Relaxed surfaces of Li2SnO6H6 (P21/c)

Miller indices refer to the conventional cell with roughly a = 5.2 Å, b = 5.4 Å, c = 10.1 Å, beta = 113.9°. A slab's termination, or an adsorbate's site, needn't be the most stable one. Unless it was free, the lattice is the bulk crystal's, which may come from another functional.

A (011) slab (36 H, 12 Li, 36 O and 6 Sn atoms), relaxed in r2SCAN:
90
Lattice="5.1475 0 0 -1.1124 10.6009 0 0 0 28.2947" pbc="T T F"
H 0.979 5.08 7.143
H 1.169 9.171 7.741
Li 0.878 0.743 7.8
O 4.174 0.988 7.844
H 4.085 1.954 7.885
O 1.381 5.076 8.015
H 3.103 6.047 7.989
O 3.841 6.6 8.301
O 0.734 9.789 8.335
Li 2.216 3.66 9.074
O 4.119 3.76 9.065
H 4.082 9.33 9.107
O 1.774 1.773 9.187
Sn 3.188 0.3 9.519
Sn -0.04 5.528 9.47
H 0.609 8.028 9.543
H 4.457 3.066 9.652
H 1.05 1.711 9.845
O 3.371 9.314 9.77
Li 2.891 7.404 9.85
O 0.981 7.255 9.989
O 4.577 1.33 10.666
O 1.306 4.506 10.673
H 2.062 5.095 10.879
O 3.702 5.918 10.981
O 1.033 10.401 11.206
H 4.245 1.971 11.33
Li -0.862 10.241 11.347
H 1.393 9.633 11.682
H 4.047 6.214 11.845
H 1.093 7.602 11.795
H 3.78 4.184 11.931
Li 0.894 3.571 12.29
H 2.049 1.251 12.419
O 4.133 3.413 12.411
O 1.422 7.894 12.671
H 3.055 8.72 12.746
O 3.816 9.307 12.943
O 1.712 1.887 13.079
Li 2.24 6.395 13.748
O 4.147 6.561 13.68
O 1.797 4.53 13.828
H 0.071 1.546 13.851
Sn 3.13 2.988 14.147
H 4.503 5.774 14.124
Sn 0 8.288 14.147
H 1.757 0.201 14.171
H 1.042 4.429 14.444
O 4.462 1.445 14.467
Li 2.908 10.181 14.547
O 1.001 10.015 14.614
O 4.548 4.088 15.216
O 1.331 7.269 15.352
H 2.092 7.856 15.548
O 3.726 8.682 15.624
O 2.127 2.562 15.884
H 4.211 4.724 15.876
Li 0.219 2.405 16.005
H 2.48 1.791 16.364
H 1.101 10.362 16.45
H 4.055 8.974 16.499
H 3.754 6.943 16.612
Li 0.862 6.335 16.947
H 2.015 4.004 16.965
O 4.114 6.175 17.089
O 2.558 0.057 17.314
H 4.198 0.88 17.415
O 4.954 1.469 17.622
O 1.683 4.645 17.629
O 4.166 9.321 18.305
H 0.063 4.265 18.45
Li 2.256 9.172 18.445
O 1.777 7.262 18.525
H 1.803 2.909 18.643
Sn 1.153 0.447 18.825
Sn 3.071 5.675 18.776
H -0.609 8.548 18.752
O 4.486 4.202 19.108
O 2.141 2.215 19.23
Li 4.044 2.315 19.221
H 1.066 7.246 19.188
O 4.413 6.787 19.96
O 1.306 9.976 19.993
O 4.879 0.899 20.28
H 2.044 10.529 20.306
H 2.175 4.021 20.41
O 2.086 4.987 20.451
Li 0.234 5.232 20.494
H 3.978 7.405 20.554
H 0.133 0.895 21.151

A (011) slab (36 H, 12 Li, 36 O and 6 Sn atoms), relaxed in r2SCAN:
90
Lattice="5.1475 0 0 -1.1124 10.6009 0 0 0 28.4504" pbc="T T F"
H 1.075 5.383 7.195
H 1.241 9.275 7.835
H 4.098 4.066 7.932
Li 0.896 0.814 7.953
O 4.204 1.143 8.03
O 1.398 5.178 8.076
H 3.111 6.212 8.096
H 4.254 2.082 8.293
O 3.875 6.756 8.357
O 0.782 9.875 8.43
O 4.091 3.921 8.886
Li 2.183 3.695 9.195
H 4.083 9.39 9.2
O 1.765 1.834 9.358
Sn -0.034 5.634 9.53
H 0.634 8.128 9.642
Sn 3.207 0.379 9.663
Li 2.901 7.499 9.944
O 3.38 9.368 9.869
H 1.013 1.757 9.989
O 0.993 7.338 10.072
O 1.272 4.578 10.729
O 4.596 1.309 10.851
H 2.023 5.169 10.943
O 3.692 5.941 11.018
O 1.03 10.402 11.312
H 4.287 2.068 11.385
Li -0.855 10.265 11.465
H 1.418 9.652 11.79
H 4.034 6.215 11.893
H 1.101 7.634 11.877
H 3.772 4.22 12.021
Li 0.893 3.579 12.348
H 2.053 1.253 12.498
O 4.134 3.454 12.495
O 1.432 7.893 12.761
H 3.054 8.708 12.833
O 3.815 9.297 13.025
O 1.718 1.901 13.148
O 4.152 6.556 13.732
Li 2.242 6.391 13.844
H 0.073 1.55 13.925
O 1.794 4.53 13.908
Sn 3.13 2.988 14.225
H 4.509 5.766 14.171
Sn 0 8.288 14.225
H 1.751 0.209 14.28
O 4.466 1.446 14.543
H 1.039 4.425 14.525
Li 2.905 10.185 14.607
O 0.995 10.02 14.719
O 4.542 4.074 15.303
O 1.332 7.279 15.425
H 2.093 7.868 15.618
O 3.715 8.683 15.69
O 2.126 2.522 15.956
H 4.207 4.722 15.952
Li 0.219 2.396 16.102
H 2.488 1.755 16.429
H 4.046 8.942 16.574
H 1.113 10.361 16.558
H 3.729 6.924 16.661
Li 0.855 6.311 16.985
H 1.973 3.907 17.065
O 4.117 6.174 17.138
O 2.568 0.034 17.433
H 4.236 0.806 17.507
O 1.664 4.666 17.599
O 4.988 1.398 17.722
O 4.154 9.238 18.379
H 0.1 4.218 18.461
Li 2.247 9.077 18.506
O 1.768 7.208 18.582
Sn 3.053 5.596 18.787
H -0.634 8.448 18.808
Sn 1.147 0.341 18.92
O 4.495 4.141 19.092
Li 4.077 2.28 19.256
H 1.064 7.186 19.25
O 2.169 2.055 19.565
O 4.365 6.702 20.021
O 1.272 9.82 20.093
H 2.006 3.894 20.158
O 4.861 0.797 20.375
O 2.055 4.833 20.42
H 2.037 10.364 20.354
H 2.162 1.909 20.518
Li 0.216 5.161 20.497
H 3.907 7.301 20.615
H 0.037 0.592 21.255

A (010) slab (24 H, 8 Li, 24 O and 4 Sn atoms), relaxed in r2SCAN:
60
Lattice="5.1475 0 0 -1.1124 9.1155 0 0 0 27.1302" pbc="T T F"
H 0.887 0.748 7.242
O 1.292 0.271 7.969
Li 1.156 7.824 8.282
H 3.066 1.129 8.46
O 2.998 7.598 8.461
O 3.811 1.431 9.004
H 3.105 6.785 8.977
Sn 3.982 9.07 9.536
H 1.1 4.082 9.836
O 0.253 7.624 10.014
H 0.979 8.021 10.541
O 0.668 4.19 10.688
O 0.991 1.222 10.779
Li 2.898 1.434 10.777
H 0.632 2.123 10.769
O 3.053 5.871 10.944
Li -0.196 6 10.928
H 4.096 3.462 11.127
H 2.727 6.782 11.058
O 2.613 8.715 11.081
O 3.378 3.085 11.67
H 2.958 8.55 11.98
Sn 2.072 4.591 12.2
H 1.119 0.603 12.537
O 0.718 6.059 12.731
H -0.031 5.648 13.214
O 1.458 0.408 13.435
O 1.05 3.318 13.438
H 1.412 2.417 13.455
Li 4.294 3.13 13.478
O 3.475 4.965 13.696
H 3.43 6.974 13.675
Li 1.164 7.687 13.652
O 3.068 7.875 13.692
H 3.099 1.091 13.916
O 3.848 1.501 14.399
H 3.137 5.161 14.593
Sn 0.054 0.034 14.93
H 0.94 3.993 15.15
O 0.248 7.643 15.46
O 0.596 4.157 16.049
H 0.966 8.019 16.004
H 0.71 2.224 16.072
O 1.036 1.313 16.186
Li 2.934 1.442 16.202
O 3.008 5.779 16.351
Li -0.232 5.992 16.353
H 2.65 6.681 16.362
O 2.685 8.748 16.442
H 4.109 3.463 16.59
O 3.383 3.066 17.116
H 3.117 8.639 17.295
Sn 1.964 4.512 17.594
O 0.681 5.988 18.126
H 1.088 2.227 18.153
O 0.981 3.04 18.669
H -0.064 5.687 18.67
Li 4.286 3.266 18.849
O 3.31 4.829 19.162
H 2.904 5.306 19.888

A (001) slab (24 H, 8 Li, 24 O and 4 Sn atoms), relaxed in r2SCAN:
60
Lattice="5.1475 0 0 0 5.4117 0 0 0 32.2353" pbc="T T F"
H 1.721 1.122 7.08
O 4.947 5.026 7.75
O 2.098 1.291 7.949
H 4.212 4.456 8.047
Li 3.968 1.242 8.056
H 2.175 3.122 8.512
O 2.534 3.942 8.892
Sn 1.119 5.398 9.263
O 4.879 1.502 9.725
H 0.06 2.4 9.938
H 3.209 0.996 10.4
O 0.102 4.131 10.518
Li 3.343 4.077 10.687
O 2.441 0.509 10.761
H 0.454 4.12 11.424
H 4.911 1.391 11.699
O 2.916 3.198 12.34
Li 2.006 1.386 12.42
O 0.098 1.398 12.612
H 2.157 3.677 12.735
H 0.185 5.07 13.219
O 0.519 4.171 13.414
Sn 4.244 2.704 13.84
O 2.823 1.236 14.264
H 3.157 0.338 14.464
H 1.181 1.728 14.945
O 3.245 4.008 15.072
O 0.424 2.209 15.34
Li 1.335 4.02 15.256
H 3.59 4.018 15.981
H 2.877 1.312 16.255
O 0.896 4.915 16.895
Li 5.132 1.315 16.979
O 3.222 1.302 17.164
H 0.139 4.433 17.291
H 3.31 3.044 17.772
O 3.645 3.942 17.971
Sn 2.223 5.41 18.396
O 0.801 1.465 18.821
H 1.135 2.364 19.016
H 4.31 0.971 19.5
O 1.221 4.104 19.624
Li 4.461 4.092 19.815
O 3.551 0.492 19.895
H 1.556 4.097 20.537
H 0.866 1.414 20.811
Li 3.124 1.371 21.548
O 4.026 3.215 21.474
O 1.218 1.425 21.718
H 3.259 3.702 21.835
H 1.26 5.106 22.297
O 1.588 4.207 22.51
Sn 0.2 2.692 22.973
O 3.933 1.236 23.343
H 4.292 0.416 23.724
H 2.255 1.751 24.189
Li 2.5 3.948 24.179
O 4.37 3.997 24.287
O 1.52 2.321 24.485
H 4.747 3.827 25.156

A (10-2) slab (36 H, 12 Li, 36 O and 6 Sn atoms), relaxed in r2SCAN:
90
Lattice="5.4117 0 0 0 11.058 0 0 0 26.2733" pbc="T T F"
H 4.427 0.377 6.555
H 3.69 5.906 6.555
O 4.042 0.552 7.419
O 4.075 6.081 7.419
O 1.309 4.949 7.493
H 0.46 5.429 7.494
O 1.397 10.478 7.493
H 2.246 10.958 7.494
Li 1.5 3.111 7.954
H 3.926 3.446 7.988
Li 1.206 8.64 7.954
H 4.191 8.975 7.988
O 3.255 3.515 8.676
O 4.863 9.044 8.676
Sn 5.386 0.013 8.853
Sn 2.732 5.542 8.853
O 0.532 1.992 9.123
O 2.174 7.521 9.123
H 1.005 2.074 9.979
Li 4.113 2.406 9.971
H 1.7 7.602 9.979
Li 4.004 7.935 9.971
H 3.023 0.12 10.101
H 5.094 5.649 10.101
O 3.924 0.46 10.274
O 4.194 5.989 10.274
O 1.453 5.09 10.408
O 1.253 10.619 10.408
H 1.43 4.146 10.635
H 1.276 9.675 10.635
H 4.106 4.307 11.37
H 4.012 9.836 11.37
O 4.11 3.368 11.62
O 4.008 8.897 11.62
O 1.465 2.452 11.723
O 1.241 7.981 11.723
H 2.361 2.807 11.889
H 0.345 8.336 11.889
H 4.418 0.824 12.047
H 3.7 6.353 12.047
Li 1.299 0.471 12.088
Li 1.407 6 12.088
O 4.902 0.928 12.891
O 3.216 6.457 12.891
Sn 0 2.914 13.137
Sn 2.706 8.443 13.137
O 0.51 4.9 13.382
O 2.196 10.429 13.382
H 0.994 5.004 14.227
Li 4.113 5.356 14.186
H 1.712 10.533 14.227
Li 4.005 10.885 14.186
H 3.051 3.02 14.384
H 5.067 8.549 14.384
O 3.947 3.376 14.55
O 4.171 8.905 14.55
O 1.302 2.46 14.653
O 1.404 7.989 14.653
H 1.306 1.521 14.904
H 1.4 7.05 14.904
H 3.982 1.682 15.638
H 4.136 7.211 15.638
O 3.959 0.738 15.865
O 4.158 6.267 15.865
O 1.488 5.368 15.999
O 1.218 10.897 15.999
H 0.317 0.179 16.172
H 2.388 5.708 16.172
Li 1.298 3.422 16.302
H 4.406 3.754 16.295
Li 1.408 8.951 16.302
H 3.711 9.283 16.295
O 4.88 3.836 17.15
O 3.238 9.365 17.15
Sn 2.68 0.286 17.42
Sn 0.026 5.815 17.42
O 2.157 2.313 17.598
O 0.549 7.842 17.598
H 1.485 2.382 18.286
Li 3.912 2.717 18.32
H 1.221 7.911 18.286
Li 4.206 8.246 18.32
H 4.952 0.399 18.779
O 4.102 0.879 18.78
H 3.166 5.928 18.779
O 4.015 6.408 18.78
O 1.37 5.276 18.854
O 1.336 10.805 18.854
H 0.984 5.451 19.718
H 1.722 10.98 19.718
